Relaxed structures from a DFT study of Sb(NMe2)3 adsorbed on α-cristobalite SiO2(101) with 4.9 single silanols per nm²

They can include metastable forms and reference structures, such as a clean host or a free molecule. Learned potentials proposed many of the starting structures, and made any amorphous part.

A slab (C6H34N3O64SbSi32), relaxed in r2SCAN+rVV10 with the first 40 atoms held:
140
Lattice="12.8567 0 0 -2.0524 12.6918 0 0 0 29" pbc="T T F"
H 7.08 2.814 5
H 3.353 5.987 5
H -0.375 9.16 5
H 8.755 12.333 5
H 1.73 0.184 5.474
H 10.859 3.357 5.474
H 7.132 6.53 5.474
H 3.405 9.703 5.474
O 5.86 1.102 6.332
O 2.133 4.275 6.332
O 11.262 7.448 6.332
O 7.535 10.621 6.332
Si 6.589 2.542 6.355
Si 2.862 5.715 6.355
Si -0.866 8.888 6.355
Si 8.264 12.061 6.355
Si 2.254 0.294 6.843
O 9.267 0.518 6.773
Si 11.383 3.467 6.843
O 5.539 3.691 6.773
Si 7.656 6.64 6.843
O 1.812 6.864 6.773
Si 3.929 9.813 6.843
O 10.941 10.037 6.773
O 0 2.816 6.898
O 9.129 5.989 6.898
O 5.402 9.162 6.898
O 1.675 12.335 6.898
Si 5.232 0.017 7.345
O 2.383 1.84 7.29
Si 1.505 3.19 7.345
O 11.512 5.013 7.29
Si 10.634 6.363 7.345
O 7.785 8.186 7.29
Si 6.907 9.536 7.345
O 4.058 11.358 7.29
O 7.806 2.577 7.414
O 4.078 5.75 7.414
O 0.351 8.923 7.414
O 9.48 12.096 7.414
Si 1.655 8.067 7.847
Si 9.103 1.719 7.859
O 10.409 2.672 7.865
Si 5.374 4.895 7.851
O 6.685 5.838 7.864
O 2.951 9.027 7.863
Si 10.777 11.235 7.86
O -0.776 12.192 7.863
O 5.281 0.664 8.821
O 1.508 3.812 8.836
O 10.662 6.976 8.839
O 6.944 10.2 8.801
O 1.493 7.485 9.345
O 8.895 1.18 9.371
O 5.126 4.353 9.351
O 10.59 10.662 9.364
Si 4.587 0.416 10.248
O 5.533 8.496 10.226
Si 6.271 9.931 10.235
O 1.689 11.727 10.178
O 0.041 2.182 10.292
Si 0.848 3.586 10.287
O 9.203 5.348 10.309
Si 10.007 6.757 10.294
O 5.224 11.128 10.526
O 3.598 1.648 10.576
O -0.136 4.819 10.637
O 9.004 7.979 10.611
Si 9.334 1.354 10.923
Si 5.634 4.564 10.872
Si 1.999 7.744 10.861
Si 11.045 10.868 10.909
O 7.092 3.894 11.03
O 10.813 0.754 11.153
O 3.454 7.14 11.163
O 2.079 9.324 11.192
O -0.326 10.285 11.161
O 5.78 6.102 11.319
O 7.458 10.022 11.326
Si 1.222 10.682 11.33
O -1.723 12.437 11.28
O 5.711 0.364 11.411
Si 12.356 1.125 11.406
O 9.428 2.908 11.368
O 2.019 3.586 11.407
Si 8.61 4.3 11.4
O 11.172 6.759 11.422
Si 5.019 7.549 11.465
Si 3.357 2.745 11.738
Si 4.992 12.185 11.727
O 8.288 0.524 11.843
Si -0.317 5.967 11.768
O 0.93 6.995 11.828
Si 8.72 9.104 11.751
O 4.601 3.773 11.852
O 10.027 10.055 11.875
O 1.492 11.383 12.786
O 12.539 1.776 12.887
O 8.769 4.929 12.893
O 5.3 8.244 12.86
H 8.646 5.881 12.998
O 8.314 8.353 13.14
H 4.958 10.422 13.106
H 2.417 11.351 13.075
O 4.677 11.356 13.096
H 3.313 1.052 13.198
H 0.591 1.897 13.185
O 3.072 1.986 13.156
H 7.337 8.332 13.227
O -0.362 5.322 13.263
H 11.87 4.605 13.411
H 1.256 8.861 13.746
H 5.55 5.058 13.887
H 2.998 8.697 14.025
H 4.874 7.338 14.085
Sb 2.627 5.763 14.53
C 2.018 8.693 14.514
C 5.654 5.585 14.834
H 6.668 5.987 14.902
N 4.668 6.68 14.91
H -0.315 7.53 14.908
N 1.788 7.458 15.249
H 1.979 9.547 15.202
H 2.597 2.951 15.302
H 5.491 4.883 15.654
C 0.41 7.375 15.716
H 0.21 6.402 16.165
C 4.821 7.442 16.157
H 5.799 7.93 16.166
H 4.037 8.193 16.23
C 2.446 3.359 16.302
N 2.469 4.809 16.28
H 0.24 8.145 16.479
H 1.488 2.983 16.687
H 3.24 2.963 16.949
H 4.751 6.769 17.012
H 2.31 6.5 17.504
C 2.292 5.413 17.582
H 1.333 5.117 18.029
H 3.086 5.093 18.27

A slab (C6H34N3O64SbSi32), relaxed in r2SCAN+rVV10 with the first 40 atoms held:
140
Lattice="12.8567 0 0 -2.0524 12.6918 0 0 0 29" pbc="T T F"
H 7.08 2.814 5
H 3.353 5.987 5
H -0.375 9.16 5
H 8.755 12.333 5
H 1.73 0.184 5.474
H 10.859 3.357 5.474
H 7.132 6.53 5.474
H 3.405 9.703 5.474
O 5.86 1.102 6.332
O 2.133 4.275 6.332
O 11.262 7.448 6.332
O 7.535 10.621 6.332
Si 6.589 2.542 6.355
Si 2.862 5.715 6.355
Si -0.866 8.888 6.355
Si 8.264 12.061 6.355
Si 2.254 0.294 6.843
O 9.267 0.518 6.773
Si 11.383 3.467 6.843
O 5.539 3.691 6.773
Si 7.656 6.64 6.843
O 1.812 6.864 6.773
Si 3.929 9.813 6.843
O 10.941 10.037 6.773
O 0 2.816 6.898
O 9.129 5.989 6.898
O 5.402 9.162 6.898
O 1.675 12.335 6.898
Si 5.232 0.017 7.345
O 2.383 1.84 7.29
Si 1.505 3.19 7.345
O 11.512 5.013 7.29
Si 10.634 6.363 7.345
O 7.785 8.186 7.29
Si 6.907 9.536 7.345
O 4.058 11.358 7.29
O 7.806 2.577 7.414
O 4.078 5.75 7.414
O 0.351 8.923 7.414
O 9.48 12.096 7.414
Si 9.101 1.722 7.843
Si 5.375 4.893 7.849
O 10.411 2.667 7.868
O 6.682 5.843 7.864
Si 1.653 8.066 7.851
O 2.954 9.022 7.863
Si 10.778 11.24 7.859
O -0.772 12.189 7.864
O 5.259 0.644 8.832
O 1.547 3.785 8.841
O 10.676 6.961 8.844
O 6.958 10.179 8.822
O 8.84 1.161 9.332
O 5.149 4.33 9.344
O 1.476 7.496 9.351
O 10.569 10.705 9.373
O 5.558 8.425 10.177
O 1.748 11.665 10.237
Si 4.602 0.379 10.279
O 0.135 2.118 10.32
Si 0.921 3.534 10.305
O 9.288 5.255 10.295
Si 10.061 6.677 10.306
Si 6.299 9.861 10.251
O 3.605 1.588 10.65
O -0.093 4.751 10.617
O 9.02 7.872 10.638
O 5.229 11.015 10.608
Si 9.37 1.293 10.847
Si 5.695 4.496 10.858
Si 1.971 7.703 10.88
Si 11.046 10.869 10.915
O 10.843 0.655 10.955
O 7.16 3.843 10.981
O 3.452 7.099 11.101
O -0.333 10.253 11.102
O 5.83 6.051 11.285
Si 5.004 7.434 11.342
O 2.067 9.268 11.272
O 5.772 0.334 11.401
Si 12.335 1.106 11.405
O 9.479 2.818 11.371
O 2.086 3.552 11.424
Si 8.676 4.23 11.396
O 11.224 6.706 11.428
O 7.453 9.877 11.386
Si 1.208 10.631 11.368
O -1.729 12.41 11.402
Si 5.031 12.151 11.742
O 8.367 0.443 11.797
Si 3.422 2.718 11.804
O 4.679 3.729 11.847
Si -0.289 5.865 11.781
O 0.942 6.915 11.834
Si 8.771 9.009 11.758
O 10.024 10.026 11.852
O 12.344 1.858 12.837
O 8.795 4.938 12.841
O 5.226 8.178 12.785
O 1.352 11.316 12.84
H 6.131 8.137 13.124
H -0.377 4.166 13.191
O -0.423 5.131 13.216
O 8.422 8.289 13.181
H 4.926 10.479 13.207
H 2.248 11.434 13.175
O 4.783 11.434 13.187
H 2.837 1.216 13.338
O 3.322 2.043 13.271
H 8.733 7.379 13.274
H 7.955 12.139 13.287
H 11.676 1.555 13.538
H 8.954 4.349 13.645
H 9.574 11.853 13.939
C 8.561 12.185 14.191
N 10.67 0.871 14.719
Sb 8.689 1.579 14.927
H 8.155 11.472 14.923
H 11.275 3.487 14.99
N 9.183 3.585 15.15
H 10.624 5.106 15.178
H 7.146 3.975 15.539
C 10.513 4.068 15.506
H 8.208 5.383 15.623
H 12.487 0.513 15.699
C 11.475 0.853 15.944
C 8.133 4.316 15.861
H 4.796 12.466 16.253
H 11.551 1.846 16.382
H 10.707 4.031 16.587
H 11.061 0.17 16.697
N 8.338 1.124 16.86
H 8.199 4.203 16.95
C 7.31 0.15 17.169
H 9.705 2.442 17.744
H 5.668 11.98 17.712
H 6.518 0.59 17.791
C 8.969 1.691 18.026
H 9.485 0.926 18.625
H 8.229 2.174 18.68

A slab (C6H34N3O64SbSi32), relaxed in r2SCAN+rVV10 with the first 40 atoms held:
140
Lattice="12.8567 0 0 -2.0524 12.6918 0 0 0 29" pbc="T T F"
H 7.08 2.814 5
H 3.353 5.987 5
H -0.375 9.16 5
H 8.755 12.333 5
H 1.73 0.184 5.474
H 10.859 3.357 5.474
H 7.132 6.53 5.474
H 3.405 9.703 5.474
O 5.86 1.102 6.332
O 2.133 4.275 6.332
O 11.262 7.448 6.332
O 7.535 10.621 6.332
Si 6.589 2.542 6.355
Si 2.862 5.715 6.355
Si -0.866 8.888 6.355
Si 8.264 12.061 6.355
Si 2.254 0.294 6.843
O 9.267 0.518 6.773
Si 11.383 3.467 6.843
O 5.539 3.691 6.773
Si 7.656 6.64 6.843
O 1.812 6.864 6.773
Si 3.929 9.813 6.843
O 10.941 10.037 6.773
O 0 2.816 6.898
O 9.129 5.989 6.898
O 5.402 9.162 6.898
O 1.675 12.335 6.898
Si 5.232 0.017 7.345
O 2.383 1.84 7.29
Si 1.505 3.19 7.345
O 11.512 5.013 7.29
Si 10.634 6.363 7.345
O 7.785 8.186 7.29
Si 6.907 9.536 7.345
O 4.058 11.358 7.29
O 7.806 2.577 7.414
O 4.078 5.75 7.414
O 0.351 8.923 7.414
O 9.48 12.096 7.414
Si 1.649 8.066 7.849
Si 9.104 1.714 7.85
O 10.404 2.675 7.864
Si 5.379 4.896 7.858
O 6.684 5.846 7.863
O 2.953 9.016 7.864
Si 10.784 11.239 7.853
O -0.778 12.201 7.861
O 5.253 0.679 8.81
O 1.518 3.828 8.827
O 10.622 6.99 8.834
O 6.94 10.179 8.817
O 8.92 1.099 9.333
O 1.423 7.493 9.342
O 5.192 4.377 9.381
O 10.639 10.665 9.36
O -0.046 2.252 10.244
O 1.708 11.738 10.226
Si 4.577 0.449 10.25
Si 0.81 3.628 10.255
O 9.122 5.435 10.343
Si 9.951 6.827 10.29
O 5.436 8.58 10.26
Si 6.234 9.996 10.252
O 5.232 11.227 10.511
O 3.565 1.678 10.551
O -0.163 4.875 10.57
O 8.978 8.076 10.599
Si 9.328 1.357 10.875
Si 5.609 4.602 10.932
Si 1.91 7.73 10.867
Si 11.081 10.94 10.896
O 3.376 7.104 11.085
O 10.804 0.78 11.213
O 9.429 2.944 11.157
O 7.065 3.97 11.232
O 2.044 9.299 11.214
O -0.313 10.361 11.244
O -1.692 12.524 11.203
O 5.728 6.161 11.348
O 5.716 0.457 11.384
Si 12.354 1.181 11.374
O 1.947 3.593 11.408
Si 8.627 4.32 11.41
O 11.126 6.831 11.403
Si 4.899 7.551 11.396
O 7.396 10.015 11.381
Si 1.258 10.698 11.393
Si 3.301 2.761 11.723
Si -0.405 5.974 11.738
O 8.274 0.604 11.846
O 4.527 3.809 11.845
O 0.861 6.974 11.843
Si 8.741 9.194 11.755
O 9.997 10.207 11.845
Si 4.957 12.222 11.784
O 1.615 11.358 12.841
O -0.228 1.827 12.855
O 8.885 4.832 12.936
O 5.128 8.224 12.858
H 4.941 9.172 12.971
H 0.704 1.814 13.122
O 2.984 1.982 13.125
H 9.778 5.137 13.147
O -0.737 5.216 13.144
H 2.562 11.33 13.082
O 4.727 11.445 13.135
H 3.345 1.09 13.216
O 8.575 8.521 13.222
H -0.377 4.33 13.257
H 7.742 8.061 13.37
H 8.034 11.81 13.489
H 5.978 2.445 13.575
H 5.78 12.064 14.172
H 6.197 0.835 14.292
C 6.126 1.902 14.517
C 7.746 11.587 14.517
Sb 9.126 1.839 14.575
H 7.542 10.519 14.598
H 6.945 4.411 14.75
N 6.54 12.366 14.865
H 5.228 2.058 15.127
H 8.567 11.849 15.189
N 7.29 2.363 15.269
H 11.864 2.267 15.379
C 7.154 3.775 15.619
H 8.064 4.144 16.096
C 6.056 12.043 16.215
H 6.329 3.887 16.332
H 5.759 10.992 16.251
N 10.008 2.13 16.35
C 11.44 2.359 16.382
H 5.201 12.674 16.451
H 11.677 3.361 16.764
H 6.847 12.22 16.943
H 11.945 1.629 17.027
H 8.295 2.066 17.546
C 9.367 2.241 17.641
H 9.516 3.24 18.072
H 9.783 1.513 18.351

A slab (C6H34N3O64SbSi32), relaxed in r2SCAN+rVV10 with the first 40 atoms held:
140
Lattice="12.8567 0 0 -2.0524 12.6918 0 0 0 29" pbc="T T F"
H 7.08 2.814 5
H 3.353 5.987 5
H -0.375 9.16 5
H 8.755 12.333 5
H 1.73 0.184 5.474
H 10.859 3.357 5.474
H 7.132 6.53 5.474
H 3.405 9.703 5.474
O 5.86 1.102 6.332
O 2.133 4.275 6.332
O 11.262 7.448 6.332
O 7.535 10.621 6.332
Si 6.589 2.542 6.355
Si 2.862 5.715 6.355
Si -0.866 8.888 6.355
Si 8.264 12.061 6.355
Si 2.254 0.294 6.843
O 9.267 0.518 6.773
Si 11.383 3.467 6.843
O 5.539 3.691 6.773
Si 7.656 6.64 6.843
O 1.812 6.864 6.773
Si 3.929 9.813 6.843
O 10.941 10.037 6.773
O 0 2.816 6.898
O 9.129 5.989 6.898
O 5.402 9.162 6.898
O 1.675 12.335 6.898
Si 5.232 0.017 7.345
O 2.383 1.84 7.29
Si 1.505 3.19 7.345
O 11.512 5.013 7.29
Si 10.634 6.363 7.345
O 7.785 8.186 7.29
Si 6.907 9.536 7.345
O 4.058 11.358 7.29
O 7.806 2.577 7.414
O 4.078 5.75 7.414
O 0.351 8.923 7.414
O 9.48 12.096 7.414
Si 10.782 11.239 7.846
Si 9.106 1.718 7.852
O 10.406 2.676 7.863
Si 5.376 4.891 7.853
O 6.68 5.845 7.864
Si 1.652 8.065 7.853
O 2.952 9.023 7.863
O -0.776 12.198 7.862
O 5.251 0.661 8.823
O 1.523 3.843 8.82
O 10.618 6.993 8.833
O 6.924 10.184 8.819
O 8.931 1.127 9.346
O 5.164 4.315 9.346
O 10.619 10.647 9.339
O 1.477 7.497 9.357
O -0.013 2.258 10.237
O 5.446 8.54 10.239
O 1.697 11.734 10.248
Si 4.562 0.444 10.259
Si 0.826 3.643 10.254
O 9.16 5.41 10.344
Si 9.955 6.82 10.297
Si 6.242 9.952 10.257
O 3.558 1.667 10.575
O -0.152 4.883 10.576
O 8.971 8.058 10.614
O 5.222 11.171 10.566
Si 9.374 1.375 10.885
Si 5.639 4.533 10.88
Si 1.938 7.738 10.893
Si 11.062 10.932 10.868
O 7.098 3.896 11.114
O 10.842 0.771 11.192
O 9.486 2.946 11.214
O 5.769 6.102 11.235
O 3.403 7.133 11.18
O 2.046 9.312 11.236
O -0.34 10.313 11.203
O -1.66 12.516 11.15
O 5.712 0.446 11.399
Si 12.392 1.174 11.358
O 1.977 3.626 11.393
Si 8.631 4.305 11.412
O 11.144 6.848 11.399
Si 4.962 7.49 11.383
O 7.381 9.979 11.396
Si 1.216 10.684 11.39
Si 3.308 2.773 11.732
Si -0.394 5.983 11.744
Si 4.994 12.279 11.725
O 8.305 0.598 11.823
O 4.571 3.775 11.837
O 0.872 6.986 11.849
Si 8.733 9.162 11.79
O 9.972 10.226 11.824
O -0.184 1.801 12.84
O 5.233 8.158 12.846
O 8.755 4.856 12.927
O 1.491 11.346 12.859
H 0.747 1.809 13.111
O 2.948 2.024 13.138
H 2.417 11.321 13.145
O 4.659 11.535 13.139
O -0.713 5.248 13.16
H 9.616 5.166 13.225
H 6.136 8.077 13.187
O 8.541 8.504 13.232
H 3.35 1.163 13.297
H -0.376 4.356 13.294
H 5.053 10.666 13.282
H -1.089 8.7 13.635
H 7.792 12.134 13.682
H 9.222 8.867 13.972
H 7.868 10.533 14.451
H 11.052 7.39 14.584
C 11.382 8.433 14.622
C 7.87 11.607 14.645
Sb 10.86 11.333 14.762
H 10.933 1.36 14.859
N 10.251 9.302 14.972
H 6.966 11.847 15.217
H -0.655 8.501 15.35
N 9.04 11.991 15.424
H 0.739 11.851 15.58
C 11.054 0.721 15.745
H 9.296 7.935 16.246
H 11.968 1.021 16.26
C 9.717 8.945 16.287
H 10.209 0.915 16.416
N -1.116 11.668 16.539
H 8.927 9.643 16.568
C 0.313 11.891 16.586
H 2.605 0.18 17.02
H 10.492 8.962 17.062
H 0.822 11.129 17.193
H 10.02 11.57 17.718
C -1.762 11.712 17.829
H -1.595 12.683 18.319
H -1.372 10.935 18.502

A slab (C6H34N3O64SbSi32), relaxed in r2SCAN+rVV10 with the first 40 atoms held:
140
Lattice="12.8567 0 0 -2.0524 12.6918 0 0 0 29" pbc="T T F"
H 7.08 2.814 5
H 3.353 5.987 5
H -0.375 9.16 5
H 8.755 12.333 5
H 1.73 0.184 5.474
H 10.859 3.357 5.474
H 7.132 6.53 5.474
H 3.405 9.703 5.474
O 5.86 1.102 6.332
O 2.133 4.275 6.332
O 11.262 7.448 6.332
O 7.535 10.621 6.332
Si 6.589 2.542 6.355
Si 2.862 5.715 6.355
Si -0.866 8.888 6.355
Si 8.264 12.061 6.355
Si 2.254 0.294 6.843
O 9.267 0.518 6.773
Si 11.383 3.467 6.843
O 5.539 3.691 6.773
Si 7.656 6.64 6.843
O 1.812 6.864 6.773
Si 3.929 9.813 6.843
O 10.941 10.037 6.773
O 0 2.816 6.898
O 9.129 5.989 6.898
O 5.402 9.162 6.898
O 1.675 12.335 6.898
Si 5.232 0.017 7.345
O 2.383 1.84 7.29
Si 1.505 3.19 7.345
O 11.512 5.013 7.29
Si 10.634 6.363 7.345
O 7.785 8.186 7.29
Si 6.907 9.536 7.345
O 4.058 11.358 7.29
O 7.806 2.577 7.414
O 4.078 5.75 7.414
O 0.351 8.923 7.414
O 9.48 12.096 7.414
Si 9.105 1.718 7.849
Si 10.778 11.242 7.844
O 10.408 2.674 7.864
Si 5.376 4.891 7.853
O 6.68 5.845 7.864
Si 1.651 8.065 7.853
O 2.953 9.02 7.865
O -0.771 12.19 7.865
O 5.262 0.619 8.843
O 1.57 3.841 8.815
O 10.632 6.985 8.84
O 6.931 10.174 8.824
O 8.915 1.125 9.337
O 5.168 4.317 9.348
O 10.553 10.686 9.341
O 1.457 7.5 9.356
O 0.136 2.117 10.161
Si 0.895 3.547 10.241
O 5.5 8.484 10.233
Si 4.652 0.377 10.314
O 9.201 5.336 10.297
Si 9.999 6.743 10.307
Si 6.279 9.906 10.271
O 1.809 11.655 10.336
O 3.625 1.582 10.644
O -0.154 4.726 10.57
O 5.254 11.102 10.627
O 9.011 7.955 10.697
Si 9.42 1.338 10.86
Si 5.672 4.504 10.877
Si 1.945 7.658 10.892
Si 11.079 10.878 10.853
O -0.312 10.229 11.012
O 10.903 0.73 11.064
O 7.133 3.855 11.071
O 3.428 7.067 11.102
O 9.541 2.903 11.225
Si 12.439 1.122 11.319
O 5.807 6.066 11.267
O -1.63 12.433 11.286
O 5.821 0.403 11.428
O 2.034 3.556 11.387
Si 8.664 4.251 11.381
O 11.191 6.718 11.407
Si 4.973 7.444 11.364
O 2.022 9.204 11.357
O 7.438 9.913 11.391
Si 1.213 10.601 11.407
Si -0.354 5.832 11.736
O 8.403 0.552 11.83
Si 3.37 2.721 11.764
O 4.621 3.739 11.842
O 0.922 6.822 11.83
Si 8.77 9.102 11.822
O 10.039 10.12 11.833
Si 5.093 12.228 11.789
O -0.236 1.89 12.754
O 5.152 8.135 12.832
O 8.774 4.835 12.888
O 1.367 11.304 12.864
H 0.652 1.845 13.136
O -0.627 5.072 13.149
O 3.025 2.024 13.197
H -0.466 4.119 13.161
H 9.657 5 13.234
H 6.045 8.117 13.202
O 4.951 11.528 13.241
O 8.48 8.49 13.28
H 4.829 10.573 13.252
H 3.444 1.175 13.377
H 1.298 10.789 13.689
H 9.637 11.978 13.713
H -0.777 12.686 13.882
H 1.673 8.209 14.073
H 9.123 8.495 14.05
H 10.782 6.592 14.317
Sb -1.04 9.34 14.297
H 9.096 10.633 14.726
C 9.752 11.502 14.696
C -0.855 12.295 14.904
N -1.727 11.135 15.002
C 1.738 8.562 15.105
H 2.731 9.006 15.245
H 0.151 12.06 15.249
C 10.417 6.901 15.297
N 10.304 8.357 15.357
N 0.699 9.549 15.378
H 9.397 12.217 15.448
H 0.799 0.4 15.543
H 9.436 6.44 15.459
H 1.671 7.685 15.764
H 11.109 6.502 16.051
C 9.906 8.799 16.688
H 9.98 9.882 16.768
C 0.699 9.972 16.769
H 8.87 8.5 16.887
H 1.609 10.542 16.997
H -0.165 10.605 16.972
H 10.538 8.351 17.468
H 0.668 9.113 17.454

A slab (C6H34N3O64SbSi32), relaxed in r2SCAN+rVV10 with the first 40 atoms held:
140
Lattice="12.8567 0 0 -2.0524 12.6918 0 0 0 29" pbc="T T F"
H 7.08 2.814 5
H 3.353 5.987 5
H -0.375 9.16 5
H 8.755 12.333 5
H 1.73 0.184 5.474
H 10.859 3.357 5.474
H 7.132 6.53 5.474
H 3.405 9.703 5.474
O 5.86 1.102 6.332
O 2.133 4.275 6.332
O 11.262 7.448 6.332
O 7.535 10.621 6.332
Si 6.589 2.542 6.355
Si 2.862 5.715 6.355
Si -0.866 8.888 6.355
Si 8.264 12.061 6.355
Si 2.254 0.294 6.843
O 9.267 0.518 6.773
Si 11.383 3.467 6.843
O 5.539 3.691 6.773
Si 7.656 6.64 6.843
O 1.812 6.864 6.773
Si 3.929 9.813 6.843
O 10.941 10.037 6.773
O 0 2.816 6.898
O 9.129 5.989 6.898
O 5.402 9.162 6.898
O 1.675 12.335 6.898
Si 5.232 0.017 7.345
O 2.383 1.84 7.29
Si 1.505 3.19 7.345
O 11.512 5.013 7.29
Si 10.634 6.363 7.345
O 7.785 8.186 7.29
Si 6.907 9.536 7.345
O 4.058 11.358 7.29
O 7.806 2.577 7.414
O 4.078 5.75 7.414
O 0.351 8.923 7.414
O 9.48 12.096 7.414
Si 5.377 4.887 7.849
Si 10.777 11.239 7.849
Si 9.106 1.719 7.854
O 10.406 2.678 7.862
O 6.677 5.848 7.865
Si 1.654 8.069 7.862
O 2.956 9.02 7.861
O -0.776 12.192 7.864
O 5.253 0.676 8.808
O 1.515 3.831 8.827
O 10.657 7.01 8.821
O 6.917 10.158 8.832
O 5.186 4.267 9.329
O 10.553 10.67 9.345
O 8.931 1.158 9.358
O 1.497 7.547 9.389
Si 4.56 0.457 10.242
O 9.121 5.408 10.231
Si 9.946 6.801 10.246
O 1.701 11.742 10.225
O -0.005 2.234 10.262
Si 0.827 3.625 10.266
O 5.379 8.623 10.32
Si 6.206 10.019 10.272
O 3.533 1.68 10.518
O 8.95 8.037 10.547
O 5.253 11.287 10.522
O -0.154 4.872 10.578
Si 9.351 1.409 10.903
Si 5.615 4.534 10.866
Si 1.903 7.8 10.944
Si 11.031 10.911 10.873
O 5.707 6.121 11.126
O -0.359 10.303 11.107
O 10.815 0.803 11.219
O 9.483 2.99 11.23
O 7.09 3.965 11.187
O -1.721 12.482 11.227
O 3.359 7.197 11.296
O 1.994 9.361 11.34
O 5.706 0.515 11.37
Si 12.371 1.171 11.395
O 1.972 3.616 11.411
Si 8.639 4.354 11.373
O 11.086 6.806 11.397
Si 4.935 7.506 11.409
O 7.377 10.005 11.403
Si 1.17 10.755 11.405
Si 3.307 2.743 11.716
Si -0.422 5.974 11.734
Si 8.707 9.142 11.704
O 4.554 3.774 11.826
O 9.972 10.139 11.838
Si 4.966 12.322 11.759
O 8.279 0.673 11.852
O 0.815 7.007 11.853
O 8.901 5.045 12.833
O 1.309 11.546 12.804
O -0.204 1.82 12.867
O 5.346 8.009 12.909
H 3.221 0.983 13.085
H 0.724 1.803 13.147
O 3.003 1.93 13.097
H 9.818 5.003 13.139
O -0.763 5.224 13.144
H 6.299 7.967 13.082
O 8.377 8.36 13.112
O 4.732 11.511 13.093
H 8.766 7.482 13.213
H -0.373 4.355 13.287
H 1.98 11.306 13.547
H 3.622 9.274 13.831
H 7.265 11.96 13.881
H 5.919 10.064 13.981
H 1.903 9.065 14.182
H 8.267 10.608 14.465
C 2.856 9.426 14.588
C 7.418 11.254 14.697
N 6.196 10.447 14.886
N 2.738 10.85 14.905
Sb 4.468 11.979 15.187
H 0.718 10.837 15.437
H 3.087 8.808 15.466
H 7.271 8.781 15.592
H 7.628 11.8 15.619
H 5.52 8.745 15.909
C 6.401 9.382 15.87
C 1.682 11.102 15.885
H 1.651 12.163 16.145
H 6.565 9.831 16.848
H 1.799 10.528 16.81
N 4.532 11.528 17.231
H 3.718 9.596 17.326
H 7.52 0.697 17.49
C 4.144 10.357 17.978
C 5.205 12.496 18.067
H 4.993 9.898 18.511
H 6.135 12.101 18.509
H 3.391 10.603 18.742
H 6.618 0.128 18.902

A slab (C6H34N3O64SbSi32), relaxed in r2SCAN+rVV10 with the first 40 atoms held:
140
Lattice="12.8567 0 0 -2.0524 12.6918 0 0 0 29" pbc="T T F"
H 7.08 2.814 5
H 3.353 5.987 5
H -0.375 9.16 5
H 8.755 12.333 5
H 1.73 0.184 5.474
H 10.859 3.357 5.474
H 7.132 6.53 5.474
H 3.405 9.703 5.474
O 5.86 1.102 6.332
O 2.133 4.275 6.332
O 11.262 7.448 6.332
O 7.535 10.621 6.332
Si 6.589 2.542 6.355
Si 2.862 5.715 6.355
Si -0.866 8.888 6.355
Si 8.264 12.061 6.355
Si 2.254 0.294 6.843
O 9.267 0.518 6.773
Si 11.383 3.467 6.843
O 5.539 3.691 6.773
Si 7.656 6.64 6.843
O 1.812 6.864 6.773
Si 3.929 9.813 6.843
O 10.941 10.037 6.773
O 0 2.816 6.898
O 9.129 5.989 6.898
O 5.402 9.162 6.898
O 1.675 12.335 6.898
Si 5.232 0.017 7.345
O 2.383 1.84 7.29
Si 1.505 3.19 7.345
O 11.512 5.013 7.29
Si 10.634 6.363 7.345
O 7.785 8.186 7.29
Si 6.907 9.536 7.345
O 4.058 11.358 7.29
O 7.806 2.577 7.414
O 4.078 5.75 7.414
O 0.351 8.923 7.414
O 9.48 12.096 7.414
Si 1.645 8.065 7.846
Si 10.785 11.239 7.85
Si 9.103 1.717 7.857
O 10.408 2.671 7.865
Si 5.377 4.896 7.861
O 6.685 5.843 7.863
O 2.953 9.012 7.866
O -0.778 12.202 7.862
O 5.255 0.673 8.812
O 1.528 3.821 8.831
O 10.647 6.995 8.828
O 6.956 10.156 8.83
O 1.374 7.487 9.328
O 10.645 10.651 9.35
O 8.901 1.152 9.36
O 5.178 4.389 9.386
O 0.016 2.193 10.241
O 5.473 8.507 10.241
O 1.762 11.685 10.227
Si 4.605 0.411 10.259
Si 0.844 3.586 10.265
O 9.22 5.316 10.262
Si 9.983 6.748 10.272
Si 6.265 9.925 10.269
O 3.574 1.617 10.584
O -0.155 4.807 10.599
O 8.96 7.95 10.61
O 5.251 11.139 10.553
Si 1.905 7.682 10.842
Si 9.328 1.327 10.91
Si 5.615 4.585 10.937
Si -1.756 10.892 10.885
O 3.369 7.028 10.964
O 10.824 0.76 11.167
O 7.091 3.982 11.175
O 2.064 9.242 11.224
O -0.286 10.321 11.219
O -1.685 12.467 11.233
O 9.415 2.89 11.331
O 5.766 0.432 11.37
Si 12.375 1.136 11.364
O 1.984 3.56 11.413
Si 8.646 4.309 11.403
O 5.708 6.132 11.407
O 11.147 6.782 11.395
Si 4.86 7.511 11.369
O 7.424 9.911 11.409
Si 1.288 10.649 11.39
Si 3.329 2.717 11.743
Si -0.389 5.925 11.748
O 0.881 6.919 11.84
Si 8.779 9.09 11.751
O 10.022 10.126 11.812
Si 4.967 12.161 11.804
O 8.324 0.487 11.859
O 4.569 3.748 11.851
O 4.926 8.236 12.817
O 1.635 11.306 12.839
O -0.249 1.776 12.854
O 8.865 5.013 12.861
H 4.742 9.191 12.875
H 9.784 5.11 13.148
H 2.59 11.297 13.068
O 4.632 11.375 13.131
H 0.672 1.761 13.153
O 3.002 1.959 13.153
O -0.734 5.193 13.166
O 8.688 8.412 13.224
H 3.377 1.076 13.261
H -0.369 4.313 13.303
H 8.388 7.497 13.259
H 8.009 2.4 13.732
H 10.349 2.969 14.218
H 6.762 9.427 14.305
Sb 7.956 12.259 14.358
H 7.286 0.972 14.472
H 5.447 11.344 14.477
C 7.973 1.802 14.649
H 10.378 10.73 14.693
N 9.285 1.327 15.072
C 10.241 2.422 15.164
C 6.488 9.776 15.298
N 6.173 11.216 15.253
H 7.55 2.436 15.439
H 11.225 2.052 15.454
H 5.615 9.216 15.638
C 10.378 11.163 15.696
H -1.55 11.735 15.821
H 9.902 3.136 15.926
N 9.21 12.002 15.894
H 7.324 9.603 15.979
H 10.396 10.333 16.415
H 7.6 0.08 16.532
C 5.692 11.695 16.553
H 4.748 11.202 16.798
C 9.131 12.608 17.202
H 10.299 0.55 17.272
H 6.426 11.454 17.323
H 12.067 0.536 17.406
H 9.082 11.842 17.989
